Relaxed point defects in Nb2RuB2 (P4/mnc)

Each is one defect in a periodic cell, named by the atoms that it adds and removes. Nearby atoms may have rearranged, and its site needn't be the most stable one. Unless it was free, the lattice is the bulk crystal's, which may come from another functional.

One interstitial O atom (B8Nb8ORu4), relaxed in r2SCAN with the lattice free:
21
Lattice="5.9305 0 0 5.9305 5.9305 0 11.861 0 6.9006" pbc="T T T"
Ru 5.932 0.001 1.407
B 8.261 0.676 1.703
B 5.257 2.33 1.703
B 6.607 3.603 1.703
B 9.534 5.257 1.703
Ru 8.897 2.966 1.939
O 5.932 0.001 3.446
Nb 9.981 0.99 3.446
Nb 12.852 1.882 3.446
Nb 10.873 4.05 3.446
Nb 13.744 4.942 3.446
Ru 14.828 2.966 4.953
B 14.192 0.676 5.19
B 17.118 2.33 5.19
B 12.538 3.603 5.19
B 15.464 5.257 5.19
Ru 11.863 0.001 5.485
Nb 15.806 1.117 6.896
Nb 18.909 1.988 6.896
Nb 16.678 3.944 6.896
Nb 19.78 4.816 6.896

One interstitial H atom (B32HNb32Ru16), relaxed in r2SCAN with the lattice free:
81
Lattice="5.9006 5.9006 6.8216 5.9006 -5.9006 -6.8216 0 23.6026 13.6432" pbc="T T T"
B 5.241 -3.621 -5.117
Nb 4.797 -1.974 -3.414
Ru 5.902 -0.004 -1.921
B 3.613 -0.666 -1.711
Nb 4.059 0.976 -0.004
Nb 9.953 0.981 -0.004
Nb 6.883 1.838 -0.004
Nb 4.917 4.047 -0.004
Ru 2.952 2.94 1.506
Ru 8.847 2.946 1.506
B 5.241 2.284 1.703
B 0.663 3.599 1.703
B 6.563 3.605 1.7
B 3.618 5.235 1.705
B 9.506 5.234 1.703
B 8.186 6.557 1.705
Ru 5.902 5.896 1.892
Nb 4.8 3.933 3.407
Nb 1.971 4.791 3.408
Nb 7.866 4.794 3.407
Nb 3.938 6.998 3.407
Nb 9.833 7.001 3.408
Nb 7.004 7.86 3.407
Nb 4.797 9.827 3.406
Ru 5.902 5.896 4.921
Ru 5.902 11.797 4.914
B 3.61 5.235 5.113
B 2.29 6.557 5.11
B 8.194 6.557 5.113
B 5.241 8.18 5.109
B 11.141 8.185 5.11
B 0.662 9.505 5.113
B 6.564 9.5 5.11
B 3.605 11.135 5.11
Ru 2.946 8.846 5.307
Ru 8.853 8.841 5.307
Nb 6.889 7.738 6.817
Nb 4.908 9.92 6.817
Nb 1.843 10.81 6.817
Nb 7.778 10.803 6.817
H 5.902 11.797 6.817
Nb 4.026 12.791 6.817
Nb 9.961 12.783 6.817
Nb 6.896 13.673 6.817
Nb 4.916 15.856 6.817
Ru 8.858 14.748 8.328
Ru 2.951 14.753 8.328
B 8.199 12.459 8.524
B 5.24 14.094 8.524
B 11.142 14.089 8.522
B 0.663 15.409 8.525
B 6.563 15.413 8.526
B 3.61 17.037 8.522
Ru 5.902 11.797 8.721
Ru 5.902 17.698 8.714
Nb 7.007 13.767 10.229
Nb 4.8 15.734 10.228
Nb 1.971 16.592 10.227
Nb 7.866 16.596 10.228
Nb 3.938 18.799 10.228
Nb 9.833 18.803 10.227
Nb 7.004 19.661 10.228
Ru 5.902 17.698 11.742
B 3.618 17.037 11.93
B 2.298 18.36 11.932
B 8.186 18.359 11.93
B 5.241 19.989 11.935
B 11.141 19.994 11.932
B 6.563 21.31 11.932
Ru 2.957 20.648 12.129
Ru 8.852 20.654 12.129
Nb 6.887 19.547 13.639
Nb 4.921 21.755 13.639
Nb 1.851 22.613 13.639
Nb 7.745 22.617 13.639
B 3.613 22.937 15.346
B 2.293 24.259 15.343
B 8.191 24.259 15.346
Ru 5.902 23.598 15.556
Nb 7.007 25.568 17.049
B 6.563 27.215 18.752

One interstitial F atom (B32FNb32Ru16), relaxed in r2SCAN with the lattice free:
81
Lattice="5.9099 5.9099 6.8494 5.9099 -5.9099 -6.8494 0 23.6397 13.6987" pbc="T T T"
Nb 4.794 -1.961 -3.427
Ru 5.911 0.002 -1.914
B 3.62 -0.658 -1.721
Nb 4.076 0.98 -0.022
Nb 9.972 0.998 -0.006
Nb 6.903 1.863 0.001
Nb 4.945 4.081 -0.022
Ru 2.96 2.965 1.26
Ru 8.87 2.965 1.508
B 5.274 2.302 1.701
B 11.153 2.307 1.704
B 6.587 3.623 1.704
B 3.624 5.279 1.701
B 8.204 6.576 1.716
Ru 5.907 5.924 1.91
F 2.96 2.965 3.422
Nb 4.886 3.989 3.422
Nb 7.897 4.817 3.422
Nb 1.937 4.892 3.422
Nb 3.944 7.041 3.422
Nb 9.855 7.023 3.422
Nb 7.017 7.89 3.422
Nb 4.812 9.848 3.422
Ru 5.907 5.924 4.935
Ru 5.919 11.838 4.935
B 3.624 5.279 5.143
B 2.302 6.592 5.141
B 8.204 6.576 5.128
B 5.247 8.215 5.129
B 11.169 8.209 5.128
B 6.571 9.541 5.128
B 3.618 11.158 5.141
B 5.274 14.121 5.143
Ru 2.96 8.875 5.337
Ru 8.87 8.875 5.309
Nb 6.885 7.759 6.827
Nb 1.858 10.842 6.844
Nb 7.754 10.86 6.827
Nb 6.903 13.683 6.844
Nb 4.927 9.977 6.85
Nb 4.076 12.8 6.867
Nb 9.972 12.818 6.85
Nb 4.945 15.901 6.867
Ru 2.96 14.785 8.385
Ru 8.87 14.785 8.357
B 6.556 9.539 8.551
B 3.62 11.162 8.565
B 8.212 12.502 8.553
B 5.259 14.119 8.566
B 11.157 14.125 8.565
B 6.583 15.445 8.565
B 3.626 17.084 8.566
Ru 5.911 11.822 8.759
Ru 5.923 17.736 8.759
Nb 7.018 13.812 10.272
Nb 4.812 15.77 10.272
Nb 1.975 16.637 10.272
Nb 7.886 16.619 10.272
Nb 3.933 18.843 10.272
Nb 9.893 18.769 10.272
Nb 6.943 19.671 10.272
Ru 5.923 17.736 11.784
B 6.583 15.445 11.978
B 3.626 17.084 11.978
B 2.3 18.408 11.978
B 8.206 18.381 11.993
B 5.243 20.037 11.99
B 0.677 21.353 11.99
B 6.556 21.359 11.993
Ru 2.96 20.695 12.186
Ru 8.87 20.695 12.434
Nb 6.885 19.579 13.716
Nb 4.927 21.797 13.693
Nb 1.858 22.662 13.7
Nb 7.754 22.68 13.716
B 6.571 21.361 15.415
B 3.618 22.978 15.403
B 2.296 24.291 15.4
B 8.21 24.318 15.415
Ru 5.919 23.658 15.608
Nb 7.036 25.621 17.121

One interstitial C atom (B32CNb32Ru16), relaxed in r2SCAN with the lattice free:
81
Lattice="5.9063 5.9063 6.8436 5.9063 -5.9063 -6.8436 0 23.625 13.6872" pbc="T T T"
Nb 4.794 -1.963 -3.432
Ru 5.895 0 -1.908
B 3.608 -0.664 -1.724
Nb 4.062 0.978 -0.021
Nb 9.946 0.991 -0.011
Nb 6.892 1.86 -0.008
Nb 4.922 4.068 -0.021
Ru 2.947 2.952 1.388
Ru 8.853 2.952 1.515
B 5.284 2.28 1.678
B 11.135 2.295 1.696
B 6.572 3.609 1.696
B 3.62 5.289 1.678
Ru 5.901 5.911 1.888
C 2.947 2.952 3.412
Nb 4.815 3.944 3.412
Nb 1.956 4.82 3.412
Nb 7.865 4.802 3.412
Nb 3.938 7.012 3.412
Nb 9.841 7.006 3.412
Nb 7.001 7.871 3.412
Nb 4.797 9.847 3.412
Ru 5.901 5.911 4.936
Ru 5.906 11.811 4.936
B 3.62 5.289 5.146
B 2.29 6.577 5.128
B 8.191 6.566 5.12
B 5.238 8.198 5.12
B 11.146 8.197 5.12
B 6.561 9.521 5.12
B 3.604 11.14 5.128
B 5.284 14.092 5.146
Ru 2.947 8.859 5.31
Ru 8.853 8.859 5.313
Nb 6.879 7.743 6.823
Nb 4.909 9.951 6.836
Nb 1.855 10.82 6.832
Nb 7.738 10.833 6.823
Nb 4.062 12.79 6.845
Nb 9.946 12.803 6.836
Nb 6.892 13.672 6.832
Nb 4.922 15.88 6.845
Ru 2.947 14.765 8.355
Ru 8.853 14.765 8.358
B 6.517 9.531 8.522
B 3.608 11.149 8.548
B 2.285 12.472 8.548
B 8.196 12.484 8.54
B 5.24 14.103 8.548
B 11.144 14.105 8.548
B 6.563 15.425 8.548
B 3.609 17.057 8.548
B 8.181 18.335 8.522
Ru 5.895 11.813 8.732
Ru 5.899 17.713 8.732
Nb 7.004 13.777 10.256
Nb 4.8 15.752 10.256
Nb 1.96 16.618 10.256
Nb 7.863 16.612 10.256
Nb 3.935 18.822 10.256
Nb 9.845 18.803 10.256
Nb 6.985 19.68 10.256
Ru 5.899 17.713 11.779
B 6.563 15.425 11.963
B 3.609 17.057 11.964
B 8.181 18.335 11.989
B 2.287 18.381 11.963
B 5.228 20.014 11.972
B 0.666 21.328 11.972
B 6.517 21.344 11.989
Ru 2.947 20.671 12.153
Ru 8.853 20.671 12.279
Nb 6.879 19.556 13.688
Nb 4.909 21.764 13.676
Nb 1.855 22.633 13.679
Nb 7.738 22.646 13.688
B 6.561 21.333 15.391
B 3.604 22.952 15.383
B 8.193 24.287 15.392
Ru 5.906 23.623 15.576
Nb 7.006 25.587 17.099

One interstitial Cl atom (B32ClNb32Ru16), relaxed in r2SCAN with the lattice free:
81
Lattice="5.9276 5.9276 6.8695 5.9276 -5.9276 -6.8695 0 23.7103 13.739" pbc="T T T"
Nb 4.8 -1.975 -3.441
Ru 5.906 0.002 -1.912
B 3.626 -0.666 -1.727
Nb 4.089 0.968 -0.028
Nb 9.992 0.993 -0.006
Nb 6.923 1.864 -0.006
Nb 4.96 4.087 -0.028
Ru 2.965 2.963 1.279
Ru 8.893 2.963 1.516
B 5.33 2.285 1.681
B 11.157 2.313 1.69
B 6.628 3.613 1.69
B 3.644 5.328 1.681
B 8.227 6.589 1.719
Ru 5.931 5.949 1.9
Cl 2.965 2.963 3.429
Nb 4.977 4.014 3.429
Nb 7.923 4.82 3.429
Nb 1.915 4.974 3.429
Nb 9.879 7.034 3.429
Nb 3.954 7.056 3.429
Nb 7.037 7.904 3.429
Nb 4.822 9.86 3.429
Ru 5.931 5.949 4.957
Ru 5.952 11.852 4.957
B 8.227 6.589 5.139
B 5.263 8.229 5.142
B 11.195 8.224 5.139
B 6.591 9.557 5.139
B 3.644 5.328 5.176
B 2.315 6.626 5.168
B 3.615 11.155 5.168
B 5.33 14.14 5.176
Ru 2.965 8.891 5.341
Ru 8.893 8.891 5.314
Nb 6.898 7.766 6.841
Nb 7.769 10.885 6.841
Nb 4.935 9.99 6.863
Nb 1.866 10.861 6.863
Nb 4.089 12.823 6.886
Nb 9.992 12.848 6.863
Nb 6.923 13.719 6.863
Nb 4.96 15.942 6.886
Ru 2.965 14.818 8.413
Ru 8.893 14.818 8.385
B 6.528 9.569 8.55
B 3.626 11.189 8.585
B 8.242 12.553 8.559
B 5.267 14.152 8.588
B 11.191 14.157 8.585
B 0.663 15.484 8.588
B 6.595 15.479 8.585
B 3.631 17.12 8.588
B 8.214 18.381 8.55
Ru 5.906 11.857 8.769
Ru 5.927 17.759 8.769
Nb 7.036 13.849 10.298
Nb 4.821 15.804 10.298
Nb 1.979 16.674 10.298
Nb 7.904 16.653 10.298
Nb 9.943 18.734 10.298
Nb 3.934 18.889 10.298
Nb 6.881 19.695 10.298
Ru 5.927 17.759 11.827
B 6.595 15.479 12.012
B 3.631 17.12 12.008
B 2.304 18.448 12.012
B 8.214 18.381 12.046
B 5.23 20.095 12.037
B 0.7 21.396 12.037
B 6.528 21.424 12.046
Ru 2.965 20.746 12.211
Ru 8.893 20.746 12.447
Nb 4.935 21.845 13.733
Nb 1.866 22.716 13.733
Nb 6.898 19.622 13.755
Nb 7.769 22.74 13.755
B 3.615 23.01 15.429
B 8.232 24.375 15.454
Ru 5.952 23.707 15.639
Nb 7.058 25.684 17.168

One interstitial N atom (B32NNb32Ru16), relaxed in r2SCAN with the lattice free:
81
Lattice="5.9016 5.9016 6.8486 5.9016 -5.9016 -6.8486 0 23.6063 13.6972" pbc="T T T"
Nb 4.801 -1.962 -3.43
Ru 5.906 -0.003 -1.914
B 3.616 -0.665 -1.722
Nb 4.067 0.975 -0.026
Nb 9.946 0.989 -0.007
Nb 6.893 1.857 -0.005
Nb 4.927 4.065 -0.026
Ru 2.952 2.95 1.389
Ru 8.854 2.95 1.517
B 5.28 2.278 1.68
B 11.139 2.291 1.705
B 6.569 3.609 1.705
B 3.624 5.278 1.68
B 8.192 6.559 1.712
Ru 5.901 5.898 1.902
N 2.952 2.95 3.418
Nb 4.806 3.931 3.418
Nb 1.971 4.804 3.418
Nb 7.873 4.795 3.418
Nb 3.941 7.002 3.418
Nb 9.84 7 3.418
Nb 7.003 7.865 3.418
Nb 4.797 9.833 3.418
Ru 5.901 5.898 4.935
Ru 5.9 11.804 4.935
B 2.293 6.567 5.131
B 8.192 6.559 5.125
B 5.239 8.188 5.127
B 11.147 8.19 5.125
B 6.561 9.513 5.125
B 3.611 11.136 5.131
B 3.624 5.278 5.157
B 5.28 14.081 5.157
Ru 2.952 8.852 5.319
Ru 8.854 8.852 5.324
Nb 6.879 7.736 6.823
Nb 4.913 9.944 6.844
Nb 1.86 10.813 6.841
Nb 7.738 10.826 6.823
Nb 9.946 12.792 6.844
Nb 6.893 13.661 6.841
Nb 4.067 12.778 6.862
Nb 4.927 15.868 6.862
Ru 2.952 14.753 8.361
Ru 8.854 14.753 8.366
B 6.526 9.523 8.528
B 3.616 11.138 8.559
B 8.194 12.468 8.554
B 5.245 14.092 8.56
B 11.14 14.089 8.559
B 6.567 15.417 8.559
B 3.614 17.046 8.56
Ru 5.906 11.8 8.75
Ru 5.905 17.707 8.75
Nb 7.009 13.772 10.267
Nb 4.803 15.74 10.267
Nb 1.966 16.604 10.267
Nb 7.865 16.602 10.267
Nb 3.933 18.81 10.267
Nb 9.835 18.8 10.267
Nb 6.999 19.674 10.267
Ru 5.905 17.707 11.783
B 6.567 15.417 11.975
B 3.614 17.046 11.973
B 8.182 18.327 12.005
B 2.288 18.368 11.975
B 5.237 19.995 11.98
B 0.667 21.314 11.98
B 6.526 21.326 12.005
Ru 2.952 20.655 12.168
Ru 8.854 20.655 12.296
Nb 6.879 19.539 13.711
Nb 4.913 21.747 13.69
Nb 1.86 22.616 13.692
Nb 7.738 22.629 13.711
B 6.561 21.316 15.409
B 3.611 22.94 15.402
B 2.28 24.228 15.377
B 8.19 24.27 15.407
Ru 5.9 23.608 15.599
Nb 7.005 25.567 17.115

One interstitial He atom (B32HeNb32Ru16), relaxed in r2SCAN with the lattice free:
81
Lattice="5.9056 5.8973 6.8464 5.9082 -5.9 -6.8464 -0.0053 23.5946 13.6928" pbc="T T T"
B 5.237 -3.606 -5.12
Nb 4.791 -1.977 -3.416
Ru 5.895 0.009 -1.884
B 9.522 -0.653 -1.705
B 3.618 -0.644 -1.712
B 8.202 0.678 -1.698
Nb 9.973 0.991 0
Nb 4.003 1.052 0
Nb 6.877 1.837 0
Nb 4.854 3.988 0
Ru 8.845 2.95 1.498
B 5.256 2.275 1.744
B 6.557 3.612 1.71
B 3.622 5.229 1.745
B 8.189 6.549 1.704
B 0.628 3.624 1.772
Ru 3.037 2.936 1.9
Ru 5.897 5.883 1.886
Nb 7.884 4.792 3.42
Nb 3.929 7.003 3.424
Nb 9.878 6.951 3.373
Nb 6.968 7.834 3.386
Nb 4.788 9.82 3.416
Nb 4.849 3.961 3.466
Nb 1.932 4.841 3.458
Ru 8.942 8.834 4.946
Ru 5.913 11.793 4.95
Ru 5.914 5.908 4.952
B 8.198 6.565 5.096
B 5.235 8.191 5.12
B 11.161 8.172 5.102
B 6.534 9.521 5.074
B 5.254 14.083 5.144
B 3.603 11.113 5.156
Ru 2.936 8.85 5.348
Nb 6.846 7.7 6.846
He 8.134 8.981 6.846
Nb 4.941 9.946 6.846
Nb 1.818 10.808 6.846
Nb 7.793 10.839 6.846
Nb 4.047 12.772 6.846
Nb 9.967 12.761 6.846
Nb 6.891 13.623 6.846
Nb 4.929 15.852 6.846
Ru 8.86 14.747 8.338
Ru 2.947 14.751 8.358
B 3.603 11.113 8.537
B 5.254 14.083 8.549
B 11.131 14.09 8.541
B 6.59 15.405 8.541
B 8.197 12.45 8.56
B 3.611 17.044 8.551
B 8.196 18.362 8.597
Ru 5.913 11.793 8.743
Ru 5.911 17.706 8.741
Nb 4.846 15.758 10.227
Nb 1.929 16.638 10.234
Nb 7.015 13.772 10.264
Nb 7.882 16.589 10.273
Nb 9.876 18.749 10.32
Nb 3.927 18.8 10.269
Nb 6.966 19.631 10.306
Ru 5.894 17.681 11.807
B 3.619 17.026 11.948
B 6.555 15.409 11.983
B 8.187 18.347 11.989
B 2.289 18.35 11.979
B 5.223 19.99 11.998
B 0.682 21.305 11.998
B 6.554 21.311 11.988
Ru 2.952 20.647 12.201
Ru 8.853 20.648 12.182
Nb 6.88 19.55 13.693
Nb 4.913 21.775 13.693
Nb 1.85 22.629 13.693
Nb 7.756 22.616 13.693
B 6.554 21.311 15.398
B 3.613 22.951 15.404
B 8.196 24.272 15.391
Ru 5.889 23.603 15.577
Nb 7.012 25.569 17.121

One interstitial Li atom (B32LiNb32Ru16), relaxed in r2SCAN with the lattice free:
81
Lattice="5.917 5.917 6.8413 5.917 -5.917 -6.8413 0 23.6679 13.6826" pbc="T T T"
Nb 4.79 -1.957 -3.438
Ru 5.892 0.012 -1.909
B 3.617 -0.648 -1.73
Nb 4.076 0.991 -0.015
Nb 9.983 1.007 -0.02
Nb 6.915 1.87 -0.014
Nb 4.945 4.085 -0.015
Ru 2.964 2.972 1.337
Ru 8.88 2.972 1.508
B 5.271 2.317 1.702
B 11.152 2.317 1.672
B 6.609 3.628 1.672
B 3.619 5.28 1.702
Ru 5.92 5.961 1.875
Li 2.964 2.972 3.404
Nb 4.96 4.028 3.404
Nb 7.891 4.834 3.404
Nb 1.908 4.969 3.404
Nb 9.862 7.042 3.404
Nb 3.952 7.063 3.404
Nb 7.033 7.907 3.404
Nb 4.825 9.879 3.404
Ru 5.92 5.961 4.933
Ru 5.952 11.85 4.933
B 3.619 5.28 5.105
B 2.308 6.617 5.135
B 8.215 6.596 5.118
B 5.26 8.236 5.112
B 11.174 8.224 5.118
B 6.587 9.555 5.118
B 3.619 11.161 5.135
Ru 2.964 8.889 5.299
Ru 8.88 8.889 5.301
Nb 6.899 7.777 6.826
Nb 4.929 9.992 6.827
Nb 1.861 10.855 6.821
Nb 7.768 10.871 6.826
Nb 4.076 12.824 6.822
Nb 9.983 12.841 6.827
Nb 6.915 13.703 6.821
Nb 4.945 15.919 6.822
Ru 2.964 14.806 8.347
Ru 8.88 14.806 8.349
B 6.573 9.544 8.543
B 3.617 11.186 8.537
B 2.298 12.513 8.531
B 8.225 12.534 8.513
B 5.257 14.141 8.531
B 11.177 14.153 8.537
B 6.584 15.46 8.537
B 3.629 17.1 8.531
Ru 5.892 11.846 8.716
Ru 5.924 17.735 8.716
Nb 7.018 13.816 10.245
Nb 4.811 15.788 10.245
Nb 7.892 16.633 10.245
Nb 1.982 16.653 10.245
Nb 9.936 18.727 10.245
Nb 3.953 18.861 10.245
Nb 6.884 19.667 10.245
Ru 5.924 17.735 11.774
B 8.225 18.416 11.947
B 11.188 20.068 11.947
B 6.573 21.378 11.947
B 6.584 15.46 11.953
B 3.629 17.1 11.959
B 2.31 18.427 11.953
B 5.235 20.068 11.977
B 0.692 21.379 11.977
Ru 2.964 20.723 12.141
Ru 8.88 20.723 12.312
Nb 6.899 19.61 13.664
Nb 4.929 21.826 13.663
Nb 1.861 22.689 13.669
Nb 7.768 22.705 13.664
B 6.587 21.389 15.372
B 3.619 22.995 15.355
B 2.308 24.333 15.384
B 8.227 24.344 15.378
Ru 5.952 23.684 15.557
Nb 7.054 25.652 17.086

One interstitial Co atom (B32CoNb32Ru16), relaxed in r2SCAN with the lattice free:
81
Lattice="5.9342 5.9521 6.8453 -5.9106 5.9261 -6.8431 0.0303 23.7588 13.7077" pbc="T T T"
Co -3.218 11.072 -1.756
B -2.321 5.243 -1.716
Ru -3.027 8.672 -1.55
Nb -1.018 4.051 -0.034
Nb -1.879 6.92 -0.024
Nb -1.014 9.983 -0.003
Nb -1.882 12.877 0.013
Ru -2.938 14.845 1.545
B 0.601 3.555 1.611
B -0.679 8.236 1.683
B 0.652 9.567 1.681
B -2.294 11.213 1.737
B -0.673 14.157 1.686
B -3.587 18.46 1.727
Ru -0.026 5.929 1.817
Ru -0.01 11.852 1.878
Nb 1.855 4.764 3.079
Nb 1.086 7.929 3.348
Nb -1.11 9.88 3.424
Nb 1.96 10.756 3.402
Nb -1.956 12.984 3.429
Nb 1.088 13.816 3.4
Nb -1.053 15.824 3.429
Nb -1.893 18.887 3.422
Ru -0.009 11.858 4.944
Ru 0.079 17.835 4.988
B 4.391 5.464 5.127
B 0.664 9.576 5.138
B 2.262 12.464 5.129
B -0.661 14.173 5.139
B 0.786 15.551 5.136
B -2.201 17.138 5.141
B -0.625 20.114 5.148
B 2.141 6.938 5.175
Ru 2.938 8.959 5.321
Ru -2.906 20.761 5.345
Nb 1.85 10.871 6.87
Nb 0.996 13.719 6.862
Nb -0.971 15.915 6.866
Nb -1.787 18.767 6.862
Nb -0.963 21.886 6.858
Nb -1.811 24.731 6.855
Nb 0.988 19.712 6.966
Nb 1.737 16.807 7.131
Ru 2.97 14.842 8.389
Ru -2.942 26.699 8.36
B 3.647 11.205 8.548
B -2.256 23.086 8.53
B 0.624 15.454 8.637
B 2.316 18.511 8.622
B -0.674 20.132 8.608
B 0.668 21.459 8.603
B -0.643 26.032 8.587
B -2.268 29.004 8.58
B -3.594 30.33 8.559
Ru -0.036 17.812 8.844
Ru 0.041 23.742 8.758
Nb 1.987 16.713 10.312
Nb 1.102 19.799 10.294
Nb -1.111 21.785 10.286
Nb 2.041 22.625 10.267
Nb -1.963 24.848 10.27
Nb 1.166 25.714 10.275
Nb -1.101 27.684 10.295
Nb -1.975 30.793 10.299
Ru 0.301 23.816 11.818
Ru 0.017 29.678 11.783
B 3.647 17.158 11.975
B 2.321 18.486 11.988
B 0.716 21.439 11.996
B 2.464 24.449 11.995
B -0.623 26.056 11.989
B 0.683 27.382 11.981
B -0.627 31.995 11.987
Ru 2.999 20.776 12.18
Nb 1.897 28.696 13.644
Nb 1.905 22.748 13.704
Nb 1.026 25.597 13.699
Nb 1.022 31.55 13.681
Ru 2.989 26.694 15.179
B 2.347 30.378 15.36

One interstitial Ni atom (B32Nb32NiRu16), relaxed in r2SCAN with the lattice free:
81
Lattice="5.9328 5.9489 6.8541 -5.9109 5.9232 -6.8509 0.0274 23.7479 13.7261" pbc="T T T"
B -2.321 5.248 -1.718
Ni -3.238 11.089 -1.747
Ru -3.013 8.683 -1.546
Nb -1.021 4.048 -0.037
Nb -1.875 6.917 -0.016
Nb -1.004 9.978 0.01
Nb -1.879 12.869 0.004
B 0.595 3.552 1.607
Ru -2.94 14.838 1.552
B -0.679 8.23 1.689
B 0.654 9.562 1.687
B -2.297 11.209 1.741
B -0.678 14.147 1.686
B -3.592 18.45 1.73
Ru -0.024 5.922 1.825
Ru -0.013 11.849 1.884
Nb 1.845 4.757 3.062
Nb 1.085 7.922 3.349
Nb -1.11 9.877 3.426
Nb 1.957 10.756 3.409
Nb -1.959 12.98 3.439
Nb 1.089 13.815 3.403
Nb -1.059 15.817 3.437
Nb -1.899 18.878 3.424
Ru -0.009 11.854 4.949
Ru 0.072 17.826 4.998
B 4.388 5.432 5.135
B 0.664 9.572 5.144
B 2.264 12.472 5.138
B -0.656 14.168 5.145
B 0.78 15.539 5.144
B -2.204 17.129 5.148
B 2.139 6.957 5.174
B -0.63 20.105 5.156
Ru 2.936 8.962 5.322
Ru -2.908 20.751 5.354
Nb 1.849 10.868 6.874
Nb 0.993 13.716 6.87
Nb -0.975 15.908 6.875
Nb -1.791 18.757 6.874
Nb -0.963 21.875 6.866
Nb -1.813 24.718 6.862
Nb 0.989 19.696 6.976
Nb 1.724 16.797 7.164
Ru 2.964 14.835 8.397
Ru -2.943 26.687 8.383
B -2.262 23.073 8.538
B 3.645 11.199 8.56
B 2.315 18.5 8.637
B -0.675 20.119 8.616
B 0.667 21.447 8.612
B -0.648 26.015 8.602
B -2.271 28.99 8.593
B -3.6 30.316 8.57
B 0.618 15.443 8.656
Ru 0.037 23.731 8.77
Ru -0.038 17.802 8.862
Nb 1.986 16.705 10.323
Nb 1.103 19.788 10.309
Nb -1.108 21.77 10.286
Nb 2.038 22.611 10.282
Nb -1.96 24.83 10.286
Nb 1.164 25.7 10.291
Nb -1.105 27.673 10.314
Nb -1.981 30.782 10.308
Ru 0.296 23.801 11.835
Ru 0.012 29.668 11.802
B 3.644 17.15 11.992
B 2.321 18.477 12.004
B 0.719 21.427 12.014
B 2.457 24.434 12.012
B -0.628 26.046 12.003
B 0.68 27.369 11.998
B -0.629 31.974 12.003
Ru 2.996 20.765 12.203
Nb 1.903 22.735 13.724
Nb 1.019 25.584 13.713
Nb 1.894 28.684 13.667
Nb 1.021 31.53 13.701
Ru 2.984 26.68 15.189
B 2.346 30.361 15.378
